Computed properties of Au2MgZnAs2 (P-4m2)

This crystal was derived from Li2MgZnAs2 (P-4m2; itself a constructed crystal) by replacing Li by Au.

Method
The geometry is from PBEsol (our DFT code, 420 eV cutoff) under symmetry constraints. Values from the hybrid HSE06 (our DFT code), the machine-learned potential PET-OMat-S and r2SCAN (VASP) follow a separate relaxation.

Computing times, on virtual CPUs of a shared AMD EPYC server
Method | k-points | One run
PBEsol (our DFT code) | 8×8×6 | 48 s on 1 CPU
r2SCAN (VASP) | 8×8×6 | not given
HSE06 (our DFT code) | 8×8×6 | 69 s on 6 CPUs
HSE12s (our DFT code) | 8×8×6 | 75 s on 6 CPUs
PET-OMat-S | n/a | under 1 s on 1 CPU
One run is the wall time to compute the 6-atom cell from scratch, at fixed geometry with those k-points, plus any analysis of its bands, orbitals and charges, which differs between methods.

A machine-learned potential finds that this structure, once disturbed, distorts and gains at least 100 meV per atom. HSE06 tends to make a metal's bands too wide and its moments too large, so a GGA is often nearer to measurement. The density of states is a broadened average over interpolated bands, and can be 20% or more from the value at the Fermi level itself.

Structure
The crystal is tetragonal (P-4m2). Its primitive cell in POSCAR format:
Au2MgZnAs2
1.0
4.3079 0 0
0 4.3079 0
0 0 6.3105
Au Mg Zn As
2 1 1 2
Direct
0 0 0
0.5 0.5 0.5
0.5 0.5 0
0 0 0.5
0 0.5 0.2589
0.5 0 0.7411

Properties
Property | PBEsol | HSE06 | PET-OMat-S | r2SCAN
Formation energy (eV/atom) | −0.093 | −0.158 | −0.116 | −0.139
Volume per atom (Å³) | 19.52 | 19.99 | 20.55 | 19.83
Density of states at E_F (states/eV per atom) | 0.22 | 0.13 | n/a | 0.18
Highest phonon at Γ (cm⁻¹) | 228 | 222 | 204 | n/a

It has no band gap in PBEsol. It has none in HSE06 or HSE12s either. GAM in the program VASP disagrees on the formation energy, giving 0.173 eV/atom.

Stability
At 0 K, PBEsol finds it unstable, with imaginary vibration at the zone centre (down to 44i cm⁻¹).